Relaxed structures: Pa-3 MgSe2(110) on P-4m2 Si3Ge(112) [diamond structure (110)]

2 cells of MgSe2(110) on 3 of Si3Ge(112), with [1-10] along [20-1]; the film is strained by +4.3% and +4.0% in the plane and −2.2% along its normal. The learned potential PET-MAD placed the film on the substrate, for up to three pairs of terminations. DFT then relaxed up to 6 Å on each side of the interface, with the rest of the substrate held and the rest of the film rigid, and the same atoms of each slab alone.

The interface (36 Ge, 12 H, 32 Mg, 64 Se and 108 Si atoms), relaxed in r2SCAN+rVV10:
252
Lattice="5.4703 7.7543 0 -10.9406 7.7543 0 0 0 56" pbc="T T F"
H -1.89 1.839 7.311
H -4.942 3.796 7.296
H 0.528 3.796 7.296
H -7.316 5.804 7.28
H -1.846 5.804 7.28
H 3.625 5.804 7.28
H -10.456 7.722 7.323
H -4.986 7.722 7.323
H 0.485 7.722 7.323
H -7.36 9.593 7.311
H -1.89 9.593 7.311
H -4.942 11.55 7.296
Si -4.063 3.798 8.504
Si 1.407 3.798 8.504
Ge -2.754 5.775 8.521
Ge 2.717 5.775 8.521
Si -9.588 7.719 8.54
Si -4.117 7.719 8.54
Si 1.353 7.719 8.54
Si -8.218 9.62 8.537
Si -2.747 9.62 8.537
Si 2.723 9.62 8.537
Si -4.063 11.552 8.504
Ge -2.754 13.53 8.521
Si -1.355 1.853 10.424
Ge 0.006 3.818 10.433
Si -6.826 9.607 10.424
Si -1.355 9.607 10.424
Ge -5.465 11.573 10.433
Ge 0.006 11.573 10.433
Si -6.844 5.774 10.46
Si -1.374 5.774 10.46
Si -5.474 7.686 10.452
Si -0.004 7.686 10.452
Si -6.844 13.529 10.46
Si -5.474 15.441 10.452
Si -4.105 3.836 12.399
Si 1.366 3.836 12.399
Si -2.733 5.747 12.38
Si 2.737 5.747 12.38
Si -9.567 7.663 12.356
Si -4.097 7.663 12.356
Si 1.374 7.663 12.356
Ge -8.206 9.629 12.376
Ge -2.736 9.629 12.376
Ge 2.735 9.629 12.376
Si -4.105 11.59 12.399
Si -2.733 13.502 12.38
Si -1.368 1.885 14.332
Si 0 3.805 14.313
Si -6.838 5.724 14.293
Si -1.368 5.724 14.293
Ge -5.47 7.682 14.313
Ge 0 7.682 14.313
Si -6.838 9.64 14.332
Si -1.368 9.64 14.332
Si -5.47 11.559 14.313
Si 0 11.559 14.313
Si -6.838 13.478 14.293
Ge -5.47 15.436 14.313
Si -4.103 3.794 16.232
Si 1.368 3.794 16.232
Si -4.103 11.549 16.232
Ge -2.735 5.752 16.251
Ge 2.735 5.752 16.251
Si -9.573 7.71 16.27
Si -4.103 7.71 16.27
Si 1.368 7.71 16.27
Si -8.205 9.629 16.251
Si -2.735 9.629 16.251
Si 2.735 9.629 16.251
Ge -2.735 13.507 16.251
Si -1.368 1.865 18.171
Ge 0 3.823 18.19
Si -6.838 5.781 18.209
Si -1.368 5.781 18.209
Si -5.47 7.7 18.19
Si 0 7.7 18.19
Si -6.838 9.619 18.171
Si -1.368 9.619 18.171
Ge -5.47 11.577 18.19
Ge 0 11.577 18.19
Si -6.838 13.535 18.209
Si -5.47 15.454 18.19
Si -4.103 3.851 20.148
Si 1.368 3.851 20.148
Si -2.735 5.77 20.128
Si 2.735 5.77 20.128
Si -9.573 7.69 20.109
Si -4.103 7.69 20.109
Si 1.368 7.69 20.109
Ge -8.205 9.648 20.128
Ge -2.735 9.648 20.128
Ge 2.735 9.648 20.128
Si -4.103 11.605 20.148
Si -2.735 13.525 20.128
Si -6.838 5.76 22.048
Si -1.368 5.76 22.048
Si -6.838 13.514 22.048
Si -1.368 1.922 22.086
Si 0 3.841 22.067
Ge -5.47 7.718 22.067
Ge 0 7.718 22.067
Si -6.838 9.676 22.086
Si -1.368 9.676 22.086
Si -5.47 11.595 22.067
Si 0 11.595 22.067
Ge -5.47 15.472 22.067
Si -4.103 3.831 23.986
Si 1.368 3.831 23.986
Ge -2.735 5.788 24.006
Ge 2.735 5.789 24.006
Si -9.573 7.746 24.025
Si -4.103 7.746 24.025
Si 1.368 7.746 24.025
Si -8.205 9.666 24.006
Si -2.735 9.666 24.006
Si 2.735 9.666 24.006
Si -4.103 11.585 23.986
Ge -2.735 13.543 24.006
Si -1.329 1.89 25.84
Si -0.059 7.732 25.881
Si -1.376 9.681 25.934
Ge -5.502 11.6 25.935
Si -5.48 15.459 25.943
Ge 0.046 3.818 25.966
Ge -5.448 3.882 25.98
Si -6.818 5.833 25.963
Si -1.335 5.771 25.955
Si 4.055 5.797 25.992
Si -5.441 7.747 25.963
Si -6.865 9.632 25.998
Ge 2.699 9.623 27.685
Si -3.986 7.703 27.827
Si 1.294 7.707 27.758
Si -3.999 3.904 27.919
Si -2.605 5.819 27.942
Si 2.631 5.771 27.889
Si -9.63 7.72 27.898
Ge -2.682 9.738 27.939
Si -4.136 11.638 27.892
Si -2.807 13.57 27.851
Si 1.333 3.787 27.984
Ge -8.19 9.619 28.047
Si -6.529 5.96 29.354
Si -1.518 1.81 29.647
Si -5.671 11.721 29.686
Si -5.455 3.929 29.797
Ge 5.286 7.584 29.764
Ge 0.012 7.985 29.762
Si -1.136 5.749 29.858
Si 3.756 5.733 29.925
Ge -5.12 7.762 29.933
Si -6.611 9.608 29.92
Si 0.016 3.713 29.965
Si -1.499 9.851 30.047
Se 2.079 8.992 31.009
Se -4.275 12.125 31.483
Se -9.633 7.948 31.617
Se -2.074 5.075 31.925
Se -4.455 4.618 31.955
Se -6.904 9.324 32.209
Mg 0.415 2.498 32.302
Mg 3.131 6.761 32.293
Mg -5.587 7.051 32.467
Mg -2.419 10.373 32.52
Se -0.414 8.899 33.133
Se -5.787 12.859 33.219
Se -7.349 5.215 33.444
Se -1.824 1.351 33.515
Se 1.395 5.999 34.219
Mg -9.557 6.845 34.286
Se 1.57 3.605 34.416
Mg -1.288 6.864 34.425
Mg 1.267 10.451 34.358
Mg -6.692 10.687 34.436
Se -3.96 7.522 34.473
Se -4.042 9.907 34.53
Se -0.612 0.59 35.444
Se -6.141 4.487 35.378
Se -2.139 4.447 35.571
Se -7.574 8.326 35.601
Mg 0.102 2.929 36.624
Mg 2.847 6.787 36.581
Se -6.484 12.265 36.639
Se -4.2 12.989 36.608
Mg -5.366 6.786 36.658
Se -1.034 8.338 36.709
Se 1.244 9.057 36.657
Mg -2.598 10.668 36.657
Se -3.184 5.237 37.591
Se -8.654 9.114 37.591
Se 0.92 5.241 37.873
Se -4.55 9.118 37.873
Se -1.278 2.161 38.846
Mg -3.979 2.903 38.845
Se -6.749 6.039 38.846
Mg -9.45 6.78 38.845
Mg -1.243 6.778 38.842
Se 4.26 7.518 38.845
Mg -6.713 10.655 38.842
Se -1.21 11.395 38.845
Se 2.06 4.438 39.813
Se -3.41 8.315 39.813
Se 0.696 8.322 40.103
Se -4.775 12.199 40.103
Mg 0.124 2.897 41.073
Se -3.757 4.472 41.074
Se -1.466 5.206 41.071
Mg -5.346 6.775 41.073
Mg 2.856 6.779 41.073
Se -9.227 8.349 41.074
Se -6.936 9.083 41.071
Mg -2.614 10.656 41.073
Se -0.449 9.114 42.045
Se -5.919 12.991 42.045
Se -1.815 1.364 42.327
Se -7.285 5.241 42.327
Mg -3.978 2.901 43.296
Se 1.525 3.641 43.299
Se 1.457 6.039 43.3
Mg -9.448 6.778 43.296
Mg -1.244 6.78 43.299
Se -3.945 7.518 43.299
Se -4.013 9.916 43.3
Mg -6.714 10.658 43.299
Se -0.703 0.573 44.3
Se -6.174 4.451 44.3
Se -2.07 4.457 44.517
Se -7.541 8.334 44.517
Se -1.014 8.393 45.4
Se -6.485 12.27 45.4
Se 1.294 9.012 45.504
Se -4.177 12.889 45.504
Mg 0.009 2.974 45.586
Mg 2.9 6.784 45.642
Mg -5.461 6.851 45.586
Mg -2.571 10.662 45.642
Se -3.17 5.377 46.464
Se -8.64 9.254 46.464
Se 1.058 5.211 46.958
Se -4.412 9.088 46.958
Mg -4.007 3.081 47.306
Mg -9.477 6.958 47.306
Mg -1.297 6.825 47.42
Mg -6.767 10.702 47.42
Se -1.42 2.207 47.739
Se -6.891 6.084 47.739
Se 4.328 7.561 47.805
Se -1.142 11.438 47.805
Se 2.312 4.216 48.761
Se -3.158 8.093 48.761

The strained slab of Pa-3 MgSe2(110) alone (32 Mg and 64 Se atoms), relaxed in r2SCAN+rVV10:
96
Lattice="5.4703 7.7543 0 -10.9406 7.7543 0 0 0 30.72" pbc="T T F"
Se 0.942 8.193 6.55
Se -4.529 12.07 6.55
Se -1.495 5.138 7.515
Se -6.965 9.015 7.515
Se -3.849 4.601 7.554
Se -9.319 8.478 7.554
Mg 2.774 6.84 7.856
Mg -2.696 10.717 7.856
Mg -0.055 2.882 8.008
Mg -5.525 6.759 8.008
Se -0.424 9.04 8.345
Se -5.894 12.917 8.345
Se 3.53 9.085 8.856
Se -1.94 12.962 8.856
Mg -4.109 3.014 9.704
Mg -1.24 6.754 9.665
Mg -9.58 6.891 9.704
Mg -6.71 10.632 9.665
Se 1.576 3.664 9.837
Se -3.895 7.541 9.837
Se 1.428 6.047 9.916
Se -4.042 9.925 9.916
Se -0.721 0.607 10.803
Se -6.191 4.484 10.803
Se -2.079 4.486 11.023
Se -7.55 8.363 11.023
Mg 0.094 2.933 12.045
Mg -5.376 6.81 12.045
Se -1.037 8.354 11.985
Se 1.23 9.128 11.971
Se -6.507 12.231 11.985
Se -4.241 13.005 11.971
Mg 2.849 6.801 12.078
Mg -2.621 10.678 12.078
Se -3.202 5.251 12.994
Se -8.672 9.129 12.994
Se 0.902 5.256 13.276
Se -4.568 9.133 13.276
Se -1.296 2.176 14.249
Mg -3.997 2.918 14.248
Se -6.766 6.053 14.249
Mg -9.467 6.795 14.248
Mg -1.261 6.793 14.245
Se 4.243 7.533 14.248
Mg -6.731 10.67 14.245
Se -1.228 11.41 14.248
Se 2.042 4.453 15.216
Se -3.428 8.33 15.216
Se 0.678 8.337 15.506
Se -4.792 12.214 15.506
Mg 0.106 2.912 16.476
Se -3.774 4.487 16.477
Se -1.484 5.221 16.474
Mg -5.364 6.79 16.476
Mg 2.838 6.794 16.476
Se -9.245 8.364 16.477
Se -6.954 9.098 16.474
Mg -2.632 10.671 16.476
Se -0.467 9.129 17.448
Se -5.937 13.006 17.448
Se -1.833 1.379 17.73
Se -7.303 5.256 17.73
Mg -3.996 2.916 18.699
Se 1.507 3.656 18.702
Se 1.439 6.053 18.703
Mg -9.466 6.793 18.699
Mg -1.262 6.795 18.702
Se -3.963 7.533 18.702
Se -4.031 9.931 18.703
Mg -6.732 10.672 18.702
Se -0.721 0.588 19.703
Se -6.191 4.465 19.703
Se -2.088 4.472 19.92
Se -7.558 8.349 19.92
Se -1.032 8.408 20.803
Se -6.502 12.285 20.803
Se 1.276 9.026 20.907
Se -4.195 12.903 20.907
Mg -0.009 2.989 20.989
Mg 2.882 6.799 21.045
Mg -5.479 6.866 20.989
Mg -2.588 10.676 21.045
Se -3.188 5.392 21.867
Se -8.658 9.269 21.867
Se 1.04 5.226 22.361
Se -4.43 9.103 22.361
Mg -4.024 3.096 22.709
Mg -9.495 6.973 22.709
Mg -1.315 6.84 22.823
Mg -6.785 10.717 22.823
Se -1.438 2.222 23.142
Se -6.908 6.099 23.142
Se 4.31 7.576 23.208
Se -1.16 11.453 23.208
Se 2.294 4.231 24.164
Se -3.176 8.108 24.164
